Orthorhombic Cs2KNaOI2 from first principles

Cs2KNaOI2 was modelled from Cs2K2OI2 (I4/mmm; itself a constructed crystal) by replacing 50% of the K by Na in an ordered pattern.

How was it computed?
Structure relaxed by r2SCAN in our DFT code. Also run on that structure: the hybrid HSE06 (our DFT code). Relaxed separately: PBEsol (our DFT code).

Computing times, on virtual CPUs of a shared AMD EPYC server
Method | k-points | One run
r2SCAN (our DFT code) | 5×5×5 | 61 s on 1 CPU
PBEsol (our DFT code) | 5×5×5 | 32 s on 1 CPU
r2SCAN+D3(BJ) (our DFT code) | 5×5×5 | 2.3 min on 1 CPU
DD-RSH-CAM (VASP) | 3×3×3 | not given
HSE06 (our DFT code) | 3×3×3 | 50 s on 1 CPU
One run is the wall time to compute the 7-atom cell from scratch, at fixed geometry with those k-points, plus any analysis of its bands, orbitals and charges, which differs between methods. One run of DD-RSH-CAM (VASP) leaves out the run for its permittivity.

Spin-orbit coupling is left out of the properties listed below, though the crystal holds I. The formation energy's elemental references include the I2 molecule.

Where are the atoms?
The crystal is orthorhombic (Immm). Its primitive cell in extended XYZ format, in Å:
7
Lattice="0 -4.8439 0 -5.795 0 0 2.8975 -2.4219 -9.4943" pbc="T T T"
O 0 0 0
Na 0 -2.422 0
K -2.897 0 0
I -2.897 -2.422 -2.552
I 0 -4.844 -6.942
Cs -2.897 -2.422 -6.673
Cs 0 -4.844 -2.822

What does the calculation predict?
Property | Method and value
Band gap (eV) | r2SCAN gives 2.00, HSE06 gives 2.77, PBEsol gives 1.63
Formation energy (eV/atom) | r2SCAN gives −1.569, PBEsol gives −1.434
Volume per atom (Å³) | r2SCAN gives 38.07, PBEsol gives 36.60
Bulk modulus (GPa) | PBEsol gives 14
Harmonic-mean electron mass (m_e) | r2SCAN gives 0.380, PBEsol gives 0.345
Mean electronic permittivity | r2SCAN gives 2.98, PBEsol gives 3.28

In r2SCAN the gap is direct; the valence edge is mainly O p. The hybrid DD-RSH-CAM in the program VASP disagrees on the band gap, giving 4.55 eV. HLE16 in the program VASP disagrees on the harmonic-mean electron mass, giving 0.499 m_e.

What is known of its stability?
At 0 K, r2SCAN finds no imaginary vibration at the zone centre.